Relaxed point defects in O3La3Se2Cu (P4/nmm)

Each is one defect in a periodic cell, named by the atoms that it adds and removes. Nearby atoms may have rearranged, and its site needn't be the most stable one. Unless it was free, the lattice is the bulk crystal's, which may come from another functional.

Cu in place of one O atom (Cu11La30O29Se20, charge -1, atomic moments summing to 0.8 μB), loosely relaxed in r2SCAN:
90
Lattice="8.072 -4.036 0 4.036 8.072 0 0 0 21.6213" pbc="T T T"
O 5.8 -0.975 0.029
O 7.826 -3.007 0.141
O 7.839 1.014 0.105
O 5.761 2.938 0.05
O 7.8 4.967 0.143
O 3.805 5.11 0.133
O 1.803 3.128 0.191
O 5.853 6.985 0.205
La 1.815 1.019 1.239
La 9.887 1.083 1.335
La 9.856 5.045 1.291
La 5.904 0.976 1.351
La 5.807 4.996 1.371
Se 3.422 -0.998 3.236
Se 3.452 3.015 3.218
Se 7.402 -1.001 3.275
Se 7.45 3.002 3.261
Se 11.409 3.052 3.306
La 0.939 1.006 5.192
La 4.976 1.006 5.212
La 9.014 1.011 5.217
La 4.972 5.043 5.214
La 9.02 5.041 5.208
O 7.008 -3.029 6.431
O 4.984 -1.013 6.442
O 9.02 -1.013 6.435
O 2.966 1.006 6.42
O 7.007 1.01 6.433
O 4.982 3.027 6.441
O 9.018 3.027 6.447
O 2.972 5.041 6.433
O 7.003 5.045 6.424
O 4.982 7.063 6.438
La 2.952 -1.01 7.68
La 6.99 -1.012 7.683
La 2.948 3.02 7.683
La 6.989 3.029 7.687
La 11.024 3.027 7.686
Se 0.865 1.007 9.332
Se 4.898 1.01 9.322
Se 8.931 1.007 9.337
Se 4.898 5.041 9.332
Se 8.935 5.052 9.333
Cu 6.918 -3.035 10.817
Cu 4.69 -1.01 10.816
Cu 8.717 -1.018 10.812
Cu 2.882 1.024 10.811
Cu 6.897 1.026 10.813
Cu 4.69 3.015 10.82
Cu 8.727 3.043 10.812
Cu 2.878 5.038 10.815
Cu 6.898 5.04 10.818
Cu 4.717 7.054 10.817
Se 2.685 -0.998 12.266
Se 6.713 -1.004 12.26
Se 2.672 3.023 12.267
Se 6.709 3.03 12.266
Se 10.758 3.023 12.255
La 0.586 1.007 14.015
La 4.605 1.022 14.019
La 8.655 1.003 13.984
La 4.625 5.04 13.999
La 8.641 5.047 13.975
O 6.609 -3.024 15.143
O 4.598 -1.005 15.198
O 8.648 -0.996 15.193
O 2.598 1.016 15.246
O 6.634 1.02 15.196
O 4.616 3.032 15.229
O 8.64 3.021 15.184
O 2.602 5.033 15.2
O 6.638 5.04 15.213
O 4.616 7.049 15.194
La 6.597 -1.001 16.442
La 10.638 3.021 16.438
La 2.575 -1.013 16.501
La 2.571 3.031 16.503
La 6.628 3.031 16.471
Se 8.373 -3.013 17.974
Se 8.745 1.018 18.222
Se 8.689 5.002 18.212
Se 4.719 5.054 18.246
Se 4.706 1.021 18.276
Cu 2.233 1.013 19.315
La 3.809 -1.129 20.433
La 3.796 3.151 20.436
La 7.974 -1.029 20.463
La 7.838 3.001 20.469
La 3.95 7.117 20.464
O 9.861 3.059 21.594

Cu in place of one O atom (Cu11La30O29Se20, charge -3), loosely relaxed in r2SCAN:
90
Lattice="8.072 -4.036 0 4.036 8.072 0 0 0 21.6213" pbc="T T T"
La 1.012 1.012 1.211
La 5.033 1.015 1.211
La 9.078 1.006 1.215
La 5.036 5.046 1.209
La 9.071 5.049 1.211
Se 7.057 -1.014 3.048
Se 3.024 -1.01 3.063
Se 3.03 3.027 3.066
Se 7.074 3.032 3.06
Se 11.084 3.024 3.057
La 0.9 1.016 5.037
La 5.159 0.996 5.04
La 9.109 1.023 5.083
La 5.047 5.041 5.073
La 9.058 5.021 5.087
O 5.07 -1.08 6.227
O 9.06 -0.945 6.229
O 5.047 3.07 6.237
O 5.046 7.013 6.234
O 7.028 -3.042 6.28
O 7.103 1.016 6.281
O 9.083 3.022 6.325
O 7.067 4.965 6.305
O 3.027 5.117 6.306
Cu 3.024 1.004 6.698
La 7.065 -1.014 7.557
La 7.028 2.961 7.589
La 11.139 3.085 7.59
La 3.019 -1.323 7.767
La 3.043 3.332 7.768
Se 1.264 1.028 8.707
Se 4.797 0.98 8.708
Se 8.996 1.014 9.339
Se 9.17 5.023 9.34
Se 5.046 5.043 9.38
Cu 7.12 4.904 10.746
Cu 2.973 5.184 10.747
Cu 9.082 3.017 10.827
Cu 6.942 -2.895 10.932
Cu 7.19 0.882 10.94
Cu 3.03 1.009 10.863
Cu 5.137 2.167 11.15
Cu 9.051 -1.721 11.184
Cu 5.083 -0.292 11.184
Cu 0.921 -0.143 11.152
Se 3.005 -1.149 12.253
Se 3.056 3.168 12.257
Se 11.013 2.969 12.405
Se 7.155 3.087 12.408
Se 7.063 -1.01 12.606
La 1.01 1.007 13.987
La 5.05 1.014 13.986
La 9.082 1.009 14.02
La 5.048 5.046 13.964
La 9.088 5.047 14.02
O 7.066 -3.044 15.329
O 5.031 -1.015 15.315
O 9.1 -0.999 15.315
O 3.03 1.009 15.279
O 7.067 1.029 15.33
O 9.085 3.028 15.336
O 5.049 3.052 15.262
O 3.039 5.043 15.301
O 7.057 5.05 15.298
O 5.048 7.04 15.262
La 3.019 -1.005 16.467
La 7.066 -1.008 16.469
La 3.042 3.024 16.463
La 7.057 3.04 16.482
La 11.113 3.018 16.483
Se 1.011 1.008 18.484
Se 5.039 1.021 18.487
Se 9.084 1.008 18.497
Se 5.037 5.045 18.485
Se 9.074 5.052 18.497
La 3.022 -1.01 20.357
La 7.054 -1.008 20.365
La 3.02 3.031 20.36
La 7.06 3.029 20.364
La 11.091 3.035 20.365
O 7.058 -3.024 21.598
O 5.037 -1.006 21.598
O 9.075 -1.007 21.593
O 3.022 1.011 21.584
O 7.058 1.011 21.595
O 5.04 3.03 21.59
O 9.075 3.028 21.6
O 7.055 5.045 21.591
O 3.021 5.05 21.586
O 5.039 7.065 21.593

Cu in place of one O atom (Cu11La30O29Se20, charge +2, atomic moments summing to 0.5 μB), relaxed in r2SCAN:
90
Lattice="8.072 -4.036 0 4.036 8.072 0 0 0 21.6213" pbc="T T T"
O 9.084 2.956 0.004
O 7.064 4.975 0.008
La 1.007 0.937 1.169
La 5.045 0.941 1.168
La 9.079 0.934 1.206
La 5.03 4.962 1.2
La 9.095 4.963 1.199
Se 3.028 -1.069 3.05
Se 7.04 -0.952 3.237
Se 3.03 3.029 3.275
Se 7.095 3.064 3.262
Se 11.108 3.063 3.281
La 0.789 1.215 5.003
La 5.26 1.173 5.005
La 9.155 1.099 5.156
La 5.038 5.09 5.169
La 9.02 5.08 5.166
Cu 2.999 -0.509 5.284
O 4.833 -0.851 6.34
O 5.22 7.239 6.329
O 7.008 -2.902 6.394
O 9.149 -0.982 6.401
O 7.107 1.057 6.388
O 4.986 3.015 6.398
O 9.104 3.093 6.42
O 3.083 5.148 6.449
O 7.03 5.075 6.478
La 7.037 -0.912 7.643
La 11.137 3.143 7.643
La 7.069 3.061 7.686
La 3.034 3.178 7.726
La 3.019 -1.1 7.969
Se 1.043 1.089 9.257
Se 5.008 1.054 9.275
Se 9.066 1.065 9.3
Se 9.123 5.092 9.342
Se 5.017 5.089 9.374
Cu 7.123 -2.982 10.835
Cu 9.096 -0.961 10.814
Cu 5.071 -0.908 10.835
Cu 7.051 1.036 10.82
Cu 3.01 1.072 10.844
Cu 5.031 3.009 10.83
Cu 9.074 3.062 10.834
Cu 7.091 5.032 10.835
Cu 2.956 5.094 10.846
Cu 5.012 7.206 10.823
Se 3.02 -0.978 12.24
Se 7.077 -0.973 12.273
Se 7.053 3.043 12.274
Se 3.026 3.066 12.288
Se 11.095 3.07 12.281
La 1.014 1.036 14.038
La 5.047 1.032 14.039
La 9.081 1.031 14.042
La 5.046 5.07 14.032
La 9.086 5.069 14.035
O 7.066 -3.003 15.262
O 5.047 -0.987 15.253
O 9.083 -0.986 15.262
O 3.031 1.03 15.261
O 7.064 1.031 15.267
O 5.048 3.052 15.257
O 9.083 3.052 15.256
O 3.031 5.068 15.263
O 7.065 5.069 15.255
O 5.049 7.086 15.252
La 3.029 -0.984 16.502
La 7.064 -0.985 16.507
La 3.032 3.052 16.502
La 7.066 3.056 16.502
La 11.103 3.054 16.5
Se 1.006 0.987 18.448
Se 5.045 5.024 18.448
Se 5.043 0.986 18.451
Se 9.085 0.985 18.452
Se 9.08 5.014 18.451
La 3.022 2.96 20.347
La 3.025 -1.091 20.355
La 7.06 -1.077 20.351
La 11.094 2.95 20.354
La 7.069 2.962 20.36
O 7.066 -3.095 21.604
O 5.045 -1.078 21.613
O 9.078 -1.071 21.615
O 3.023 0.94 21.598
O 7.066 0.946 21.613
O 5.042 2.963 21.607
O 3.02 4.975 21.617
O 5.041 6.99 21.614

Cu in place of one O atom (Cu11La30O29Se20, charge -2, atomic moments summing to 0.4 μB), relaxed in r2SCAN:
90
Lattice="8.072 -4.036 0 4.036 8.072 0 0 0 21.6213" pbc="T T T"
O 8.543 1.016 0.034
O 2.484 3.103 0.148
O 8.495 4.997 0.121
O 8.509 -3.018 0.182
O 2.512 -1.084 0.159
O 4.485 5.069 0.152
La 6.496 -3.008 1.211
La 2.481 1.012 1.262
La 6.598 0.976 1.259
La 10.531 1.068 1.257
La 6.494 4.985 1.276
Se 2.655 -1.034 3.596
Se 6.658 -1.017 3.567
Se 2.685 3.043 3.592
Se 6.694 2.99 3.586
Se 10.726 3.068 3.57
La 0.62 1.01 5.241
La 8.688 1.007 5.241
La 4.649 1.008 5.252
La 4.65 5.045 5.262
La 8.686 5.048 5.26
O 6.672 -3.025 6.505
O 4.653 -1.009 6.512
O 8.688 -1.009 6.494
O 2.634 1.009 6.509
O 6.672 1.006 6.503
O 4.655 3.027 6.511
O 8.69 3.024 6.501
O 6.668 5.042 6.516
O 2.633 5.05 6.508
O 4.65 7.066 6.505
La 2.631 -1.008 7.715
La 6.674 -1.008 7.712
La 2.632 3.028 7.71
La 6.672 3.023 7.716
La 10.704 3.03 7.714
Se 0.616 1.011 9.362
Se 4.652 1.012 9.352
Se 8.681 1.004 9.365
Se 4.64 5.046 9.372
Se 8.683 5.049 9.368
Cu 6.664 -3.03 10.822
Cu 4.607 -0.991 10.818
Cu 8.673 -1.023 10.819
Cu 2.657 1.025 10.819
Cu 6.665 1.026 10.82
Cu 4.606 3.013 10.819
Cu 8.637 3.026 10.818
Cu 6.666 5.034 10.82
Cu 2.62 5.052 10.826
Cu 4.636 7.078 10.818
Se 2.604 -1.001 12.272
Se 6.64 -1.004 12.259
Se 2.605 3.026 12.281
Se 6.629 3.031 12.275
Se 10.676 3.027 12.266
La 8.661 1.006 13.932
La 8.649 5.054 13.933
La 0.594 1.008 13.963
La 4.607 1.014 13.962
La 4.621 5.046 13.952
O 6.627 -3.028 15.109
O 4.613 -1.007 15.145
O 8.662 -1.004 15.14
O 6.646 1.016 15.114
O 8.655 3.029 15.126
O 2.604 5.044 15.147
O 6.639 5.048 15.15
O 4.622 7.058 15.149
O 2.603 1.01 15.196
O 4.62 3.033 15.157
La 2.599 -1.019 16.443
La 6.637 -1.005 16.384
La 2.602 3.04 16.443
La 6.647 3.031 16.396
La 10.662 3.023 16.389
Se 8.464 -3.03 17.994
Se 4.833 1.014 18.062
Se 8.691 1.01 18.08
Se 4.648 5.049 18.102
Se 8.665 5.038 18.081
Cu 2.579 1.008 19.148
La 8.644 -1.061 20.403
La 4.415 -1.019 20.398
La 4.399 3.046 20.403
La 8.514 3.014 20.394
La 4.627 7.111 20.428
O 6.486 -0.982 21.523
O 6.464 2.952 21.538
O 10.548 3.055 21.485

Cu in place of one Se atom (Cu11La30O30Se19, charge +1), loosely relaxed in r2SCAN:
90
Lattice="8.072 -4.036 0 4.036 8.072 0 0 0 21.6213" pbc="T T T"
La 1.01 1.007 1.23
La 5.045 1.007 1.217
La 9.084 1.003 1.218
La 5.045 5.044 1.217
La 9.085 5.045 1.217
Se 3.022 -1.01 3.193
Se 7.066 -1.008 3.196
Se 3.032 3.024 3.193
Se 7.066 3.028 3.171
Se 11.101 3.023 3.19
La 1.012 1.008 5.118
La 5.032 1.016 5.102
La 9.078 0.996 5.104
La 9.095 5.033 5.103
La 5.055 5.056 5.101
O 5.045 -1.011 6.342
O 7.054 1.008 6.344
O 5.046 3.036 6.346
O 9.083 3.014 6.348
O 3.031 5.043 6.342
O 7.074 5.045 6.346
O 7.075 -3.035 6.395
O 9.078 -1.021 6.393
O 3.019 1.013 6.395
O 5.051 7.073 6.392
La 3.052 -1.027 7.587
La 7.038 -0.991 7.581
La 7.064 3.027 7.563
La 11.08 2.997 7.585
La 3.049 3.053 7.586
Se 4.981 1.042 9.322
Se 9.048 0.956 9.328
Se 9.134 5.024 9.32
Se 5.067 5.104 9.329
Cu 0.99 1.02 9.471
Cu 7.069 -3.034 10.809
Cu 5.027 -0.99 10.802
Cu 9.092 -1.034 10.821
Cu 2.984 1.007 10.802
Cu 7.01 1.067 10.797
Cu 9.033 2.995 10.802
Cu 5.072 3.071 10.8
Cu 7.121 4.998 10.797
Cu 3.008 5.06 10.796
Cu 5.052 7.097 10.812
Se 3.01 -0.993 12.243
Se 7.073 -1.02 12.229
Se 3.023 3.013 12.239
Se 11.11 3.039 12.24
Se 7.059 3.029 12.31
La 1.012 1.008 14.021
La 5.042 1.009 14.028
La 9.081 1.003 14.024
La 5.049 5.047 14.027
La 9.09 5.04 14.028
O 5.049 -1.011 15.234
O 9.083 -1.011 15.245
O 7.065 1.008 15.244
O 5.047 3.027 15.242
O 9.084 3.023 15.243
O 3.029 5.044 15.239
O 7.067 5.044 15.244
O 5.048 7.062 15.246
O 7.067 -3.028 15.254
O 3.028 1.007 15.254
La 3.033 -1.013 16.5
La 7.066 -1.006 16.501
La 3.03 3.027 16.499
La 7.066 3.026 16.505
La 11.1 3.024 16.501
Se 1.014 1.011 18.423
Se 5.042 1.003 18.428
Se 9.085 1.003 18.427
Se 5.042 5.047 18.429
Se 9.092 5.048 18.426
La 3.028 -1.015 20.386
La 7.064 -1.011 20.389
La 3.029 3.026 20.388
La 7.065 3.026 20.379
La 11.099 3.027 20.385
O 7.067 -3.03 21.613
O 5.045 -1.01 21.613
O 9.083 -1.013 21.615
O 3.026 1.006 21.612
O 7.065 1.009 21.611
O 5.048 3.025 21.613
O 9.081 3.024 21.616
O 3.028 5.044 21.611
O 7.065 5.041 21.614
O 5.045 7.063 21.616

Cu in place of one Se atom (Cu11La30O30Se19, charge -1), loosely relaxed in r2SCAN:
90
Lattice="8.072 -4.036 0 4.036 8.072 0 0 0 21.6213" pbc="T T T"
O 7.064 -3.03 0.006
O 5.044 -1.01 0.014
O 9.079 -1.011 0.01
O 3.026 1.007 0.005
O 7.062 1.008 0.005
O 5.045 3.025 0.001
O 9.081 3.024 0.004
O 3.026 5.043 0.003
O 7.063 5.042 0.005
O 5.044 7.06 0.008
La 9.082 1.008 1.249
La 5.042 5.041 1.248
La 9.08 5.04 1.249
La 1.01 1.005 1.253
La 5.043 1.013 1.252
Se 3.03 -1.01 3.181
Se 7.058 -1.017 3.184
Se 3.025 3.014 3.173
Se 7.069 3.027 3.164
Se 11.103 3.03 3.172
La 1.011 1.001 5.194
La 5.047 0.978 5.195
La 9.081 0.988 5.168
La 5.045 5.051 5.164
La 9.079 5.058 5.195
O 5.068 3.015 6.342
O 9.058 3.024 6.345
O 7.069 -3.026 6.425
O 5.046 -1.018 6.444
O 9.082 -1.03 6.42
O 3.022 0.99 6.427
O 7.072 0.976 6.393
O 3.028 5.038 6.356
O 7.054 5.062 6.391
O 5.045 7.069 6.418
La 7.062 3.02 7.623
La 3.002 -1.006 7.706
La 7.088 -1.031 7.706
La 3.047 3.026 7.662
La 11.082 3.012 7.663
Se 5.145 0.982 9.305
Se 9.081 1.103 9.315
Se 5.042 4.938 9.319
Se 8.995 5.054 9.321
Cu 1.01 1.008 9.488
Cu 9.437 -0.972 10.537
Cu 4.704 7.016 10.54
Cu 7.02 -3.345 10.567
Cu 3.091 1.323 10.556
Cu 5.114 2.973 10.82
Cu 9.034 3.046 10.834
Cu 3.013 5.06 10.825
Cu 5.03 -0.997 10.869
Cu 7.094 1.023 10.854
Cu 7.043 5.032 10.853
Se 7.157 -1.103 12.129
Se 2.922 -0.91 12.131
Se 7.07 3.028 12.346
Se 11.028 2.97 12.396
Se 3.114 3.09 12.383
La 1.012 1.01 13.934
La 5.05 1.002 13.958
La 9.088 0.996 13.992
La 5.045 5.058 13.991
La 9.082 5.052 13.959
O 7.06 -3.021 15.215
O 5.048 -1.009 15.202
O 9.085 -1.028 15.234
O 3.037 1.003 15.214
O 7.061 0.995 15.235
O 5.058 3.02 15.249
O 7.07 5.057 15.236
O 5.048 7.082 15.234
O 9.074 3.033 15.25
O 3.031 5.045 15.291
La 3.031 -1.001 16.446
La 7.066 -1.017 16.448
La 3.036 3.015 16.459
La 7.067 3.025 16.46
La 11.097 3.04 16.459
Se 1.012 1.011 18.445
Se 5.04 0.996 18.442
Se 9.071 1.004 18.45
Se 9.087 5.051 18.443
Se 5.046 5.048 18.451
La 3.029 -1.012 20.395
La 7.06 -1.011 20.395
La 3.023 3.025 20.392
La 7.064 3.024 20.388
La 11.097 3.026 20.391

Cu in place of one Se atom (Cu11La30O30Se19, charge -3), relaxed in r2SCAN:
90
Lattice="8.072 -4.036 0 4.036 8.072 0 0 0 21.6213" pbc="T T T"
La 5.045 1.009 1.249
La 9.086 1.005 1.244
La 5.042 5.043 1.243
La 9.086 5.042 1.247
La 1.01 1.009 1.26
Se 3.043 -1.029 3.087
Se 7.056 -0.994 3.085
Se 3.036 3.028 3.083
Se 7.061 3.022 3.095
Se 11.091 3.029 3.083
La 9.089 1.049 5.148
La 5.032 5.006 5.148
La 1.01 1.009 5.209
La 5.075 0.979 5.174
La 9.047 5.072 5.175
O 7.015 -3.022 6.277
O 9.081 -0.95 6.256
O 3.074 1.004 6.282
O 5.071 3.008 6.347
O 9.052 3.046 6.347
O 3.026 5.046 6.344
O 5.044 7.004 6.258
O 5.044 -1.01 6.377
O 7.082 1.011 6.373
O 7.041 5.043 6.374
La 2.982 2.997 7.631
La 7.061 3.027 7.647
La 11.143 3.06 7.631
La 2.96 -0.982 7.665
La 7.129 -1.037 7.663
Cu 1 1.023 8.999
Se 4.998 0.966 9.337
Se 9.058 1.165 9.345
Se 9.147 5.081 9.344
Se 5.069 4.886 9.365
Cu 4.829 7.088 10.344
Cu 9.314 -1.026 10.354
Cu 5.029 -0.996 10.816
Cu 7.039 0.943 10.809
Cu 9.053 3.143 10.847
Cu 3.012 5.064 10.818
Cu 7.122 5.11 10.805
Cu 5.068 2.881 10.851
Cu 7.849 -2.928 11.077
Cu 2.245 0.915 11.069
Se 7.065 3.027 12.343
Se 3.067 -1.046 12.373
Se 7.015 -0.97 12.372
Se 11.022 2.979 12.386
Se 3.098 3.091 12.384
La 1.008 1.009 13.965
La 5.042 1.003 13.969
La 9.089 1.004 13.976
La 9.083 5.049 13.971
La 5.036 5.05 13.976
O 7.057 -3.023 15.262
O 5.045 -1.009 15.297
O 9.082 -1.011 15.267
O 3.033 1.005 15.261
O 7.059 1.01 15.282
O 5.051 3.028 15.28
O 9.072 3.025 15.283
O 3.027 5.045 15.315
O 7.065 5.043 15.283
O 5.043 7.065 15.266
La 3.024 -1.011 16.462
La 7.064 -1.008 16.462
La 3.031 3.02 16.46
La 7.062 3.026 16.468
La 11.094 3.033 16.461
Se 1.009 1.008 18.469
Se 5.038 1.01 18.474
Se 9.082 1.003 18.479
Se 5.042 5.045 18.48
Se 9.086 5.043 18.472
La 3.029 -1.01 20.389
La 7.063 -1.012 20.39
La 3.028 3.022 20.389
La 7.064 3.026 20.387
La 11.101 3.03 20.389
O 7.067 -3.027 21.614
O 5.045 -1.01 21.617
O 9.082 -1.012 21.613
O 3.026 1.006 21.616
O 7.064 1.008 21.611
O 5.047 3.025 21.613
O 9.082 3.025 21.613
O 3.028 5.044 21.607
O 7.065 5.043 21.615
O 5.046 7.064 21.617

Cu in place of one Se atom (Cu11La30O30Se19, charge -2, atomic moments summing to 0.6 μB), relaxed in r2SCAN:
90
Lattice="8.072 -4.036 0 4.036 8.072 0 0 0 21.6213" pbc="T T T"
La 1.01 1.008 1.248
La 5.047 1.007 1.242
La 9.084 1.005 1.24
La 5.045 5.044 1.237
La 9.084 5.046 1.241
Se 3.037 -1.025 3.103
Se 7.056 -0.994 3.105
Se 3.034 3.033 3.105
Se 7.061 3.025 3.116
Se 11.09 3.025 3.106
La 9.089 1.045 5.14
La 5.03 5.009 5.141
La 1.006 1.01 5.179
La 5.072 0.992 5.153
La 9.048 5.06 5.153
O 7.019 -3.025 6.277
O 9.078 -0.96 6.264
O 3.065 1.007 6.28
O 5.043 7.015 6.265
O 5.041 -1.009 6.366
O 7.076 1.017 6.366
O 5.055 3.013 6.363
O 9.065 3.042 6.365
O 3.024 5.046 6.36
O 7.043 5.038 6.367
La 2.98 -0.982 7.629
La 7.103 -1.036 7.626
La 2.975 2.991 7.618
La 7.06 3.027 7.634
La 11.145 3.064 7.619
Cu 0.997 1.019 9.062
Se 4.977 0.995 9.342
Se 9.056 1.076 9.339
Se 5.061 4.974 9.339
Se 9.155 5.065 9.345
Cu 9.199 -1.024 10.542
Cu 4.941 7.07 10.53
Cu 5.027 -0.994 10.803
Cu 7.016 0.992 10.801
Cu 5.111 2.963 10.809
Cu 9.053 3.094 10.809
Cu 3.012 5.058 10.805
Cu 7.127 5.066 10.793
Cu 7.825 -2.987 11.148
Cu 2.274 0.949 11.133
Se 7.016 -0.971 12.342
Se 7.078 3.03 12.332
Se 11.035 2.986 12.345
Se 3.105 3.063 12.325
Se 3.064 -1.057 12.352
La 1.01 1.009 14.003
La 5.041 1.003 13.975
La 9.083 1.004 13.984
La 5.043 5.048 13.985
La 9.085 5.051 13.979
O 7.056 -3.025 15.262
O 5.045 -1.008 15.281
O 9.083 -1.006 15.261
O 3.035 1.008 15.261
O 7.059 1.011 15.264
O 5.049 3.029 15.264
O 9.076 3.023 15.265
O 3.027 5.045 15.282
O 7.067 5.042 15.268
O 5.043 7.06 15.264
La 3.03 -1.013 16.469
La 7.061 -1.003 16.469
La 3.033 3.027 16.469
La 7.062 3.025 16.469
La 11.091 3.027 16.468
Se 1.011 1.012 18.449
Se 5.043 1.004 18.455
Se 9.077 1.006 18.454
Se 5.043 5.048 18.46
Se 9.087 5.045 18.454
La 3.028 -1.01 20.386
La 7.066 -1.011 20.385
La 3.028 3.025 20.385
La 7.065 3.026 20.382
La 11.101 3.027 20.385
O 7.066 -3.028 21.611
O 5.047 -1.01 21.611
O 9.083 -1.012 21.613
O 3.028 1.007 21.612
O 7.065 1.009 21.609
O 5.048 3.025 21.613
O 9.082 3.026 21.614
O 3.028 5.044 21.609
O 7.065 5.043 21.611
O 5.045 7.064 21.613

Cu in place of one Se atom (Cu11La30O30Se19, charge -4, atomic moments summing to 0.5 μB), loosely relaxed in r2SCAN:
90
Lattice="8.072 -4.036 0 4.036 8.072 0 0 0 21.6213" pbc="T T T"
La 9.088 1.01 1.246
La 5.049 5.044 1.249
La 9.081 5.042 1.244
La 1.018 1.006 1.257
La 5.045 1.008 1.25
Se 3.04 -1.026 3.075
Se 7.059 -1.001 3.072
Se 3.036 3.036 3.072
Se 7.068 3.024 3.086
Se 11.09 3.017 3.068
La 5.092 0.98 5.187
La 9.095 1.05 5.172
La 5.034 5.002 5.174
La 9.032 5.074 5.187
La 1.01 1.006 5.262
O 6.997 -3.023 6.282
O 9.088 -0.945 6.266
O 3.092 1.001 6.285
O 3.028 5.044 6.346
O 5.04 6.997 6.275
O 5.045 -1.009 6.369
O 7.092 1.022 6.367
O 5.079 3.003 6.355
O 9.045 3.051 6.352
O 7.035 5.033 6.375
La 2.991 2.982 7.65
La 11.128 3.069 7.649
La 2.966 -0.978 7.694
La 7.126 -1.04 7.69
La 7.063 3.026 7.67
Cu 1.001 1.014 8.947
Se 5.087 0.975 9.327
Se 9.035 5.083 9.345
Se 9.079 1.161 9.359
Se 5.038 4.893 9.374
Cu 9.357 -1.046 10.323
Cu 4.757 7.11 10.318
Cu 5.028 -0.993 10.808
Cu 7.058 0.952 10.833
Cu 3.01 5.064 10.827
Cu 7.064 5.091 10.843
Cu 7.781 -2.861 10.925
Cu 2.282 0.848 10.925
Cu 5.058 2.885 10.852
Cu 9.067 3.144 10.854
Se 3.077 -1.036 12.397
Se 7.009 -0.978 12.396
Se 7.062 3.026 12.371
Se 11.019 2.974 12.423
Se 3.106 3.092 12.41
La 1.01 1.01 13.914
La 5.045 1.003 13.969
La 9.092 1.01 13.976
La 5.037 5.047 13.976
La 9.078 5.051 13.969
O 7.06 -3.023 15.25
O 5.046 -1.009 15.315
O 9.087 -1.013 15.253
O 3.031 1.007 15.253
O 7.064 1.011 15.294
O 5.056 3.025 15.297
O 9.071 3.029 15.3
O 3.028 5.048 15.329
O 7.063 5.04 15.297
O 5.042 7.068 15.255
La 3.019 -1.005 16.445
La 7.073 -1.012 16.448
La 3.027 3.02 16.448
La 11.1 3.04 16.45
La 7.063 3.024 16.476
Se 1.013 1.002 18.471
Se 5.031 1.009 18.484
Se 9.081 0.997 18.487
Se 9.095 5.042 18.485
Se 5.056 5.058 18.486
La 3.034 -1.009 20.387
La 7.069 -1.009 20.381
La 3.027 3.026 20.385
La 7.068 3.021 20.385
La 11.101 3.029 20.383
O 7.07 -3.027 21.615
O 5.051 -1.011 21.614
O 9.084 -1.012 21.618
O 3.03 1.008 21.611
O 7.065 1.007 21.615
O 5.048 3.025 21.614
O 9.085 3.026 21.613
O 3.033 5.045 21.609
O 7.064 5.041 21.607
O 5.048 7.063 21.613

Cu in place of one La atom (Cu11La29O30Se20, charge -2), relaxed in r2SCAN:
90
Lattice="8.072 -4.036 0 4.036 8.072 0 0 0 21.6213" pbc="T T T"
O 5.053 -1.019 0.077
Cu 1.017 1.001 0.097
O 7.017 1.004 0.075
O 9.086 2.963 0.079
O 5.058 3.071 0.078
O 3.036 5.035 0.074
O 7.126 5.031 0.074
La 9.07 0.887 1.288
La 4.942 1.017 1.287
La 9.201 5.017 1.288
La 5.074 5.146 1.284
Se 3.089 -1.097 3.302
Se 7.008 -0.931 3.306
Se 7.067 3.027 3.284
Se 11.024 2.957 3.303
Se 3.115 3.087 3.307
La 1.009 1.014 4.948
La 5.056 1.011 5.118
La 9.075 1.022 5.118
La 5.043 5.034 5.119
La 9.068 5.049 5.121
O 7.082 -3.023 6.331
O 9.082 -1.027 6.326
O 3.006 1.009 6.33
O 5.041 7.086 6.321
O 5.043 -1.006 6.408
O 7.064 1.015 6.418
O 5.047 3.025 6.409
O 9.076 3.033 6.409
O 3.024 5.048 6.41
O 7.058 5.045 6.414
La 3.002 -0.986 7.565
La 7.082 -1.026 7.565
La 3.006 3.01 7.564
La 7.061 3.032 7.624
La 11.118 3.049 7.566
Se 1.009 1.012 9.344
Se 5.038 1.006 9.344
Se 9.081 1.003 9.344
Se 9.089 5.052 9.343
Se 5.044 5.049 9.354
Cu 7.05 -3.043 10.818
Cu 5.029 -0.995 10.814
Cu 9.097 -1.022 10.817
Cu 3.027 1.012 10.822
Cu 7.078 1.024 10.814
Cu 5.029 3.01 10.81
Cu 9.09 3.032 10.81
Cu 7.078 5.028 10.811
Cu 3.013 5.06 10.811
Cu 5.062 7.076 10.812
Se 3.028 -1.012 12.316
Se 7.062 -1.007 12.305
Se 3.028 3.031 12.318
Se 7.064 3.025 12.314
Se 11.101 3.027 12.317
La 1.009 1.01 14.021
La 5.05 1.009 14.032
La 9.08 1.014 14.032
La 5.044 5.042 14.033
La 9.079 5.046 14.031
O 9.082 -1.008 15.245
O 5.045 7.063 15.245
O 7.063 -3.025 15.252
O 5.046 -1.008 15.259
O 3.029 1.009 15.252
O 7.066 1.01 15.268
O 5.045 3.025 15.26
O 9.081 3.031 15.261
O 3.026 5.046 15.266
O 7.061 5.046 15.265
La 3.024 -1.006 16.516
La 7.067 -1.009 16.517
La 3.025 3.025 16.517
La 7.062 3.03 16.533
La 11.102 3.031 16.517
Se 1.014 1.01 18.348
Se 5.069 1.008 18.385
Se 9.078 1.03 18.387
Se 5.047 5.025 18.388
Se 9.069 5.046 18.383
La 3.061 -1.034 20.436
La 7.047 -1.004 20.437
La 3.052 3.043 20.434
La 11.093 2.99 20.436
La 7.073 3.016 20.517
O 6.991 -3.048 21.513
O 9.078 -0.935 21.51
O 3.115 1.012 21.513
O 5.065 6.973 21.512
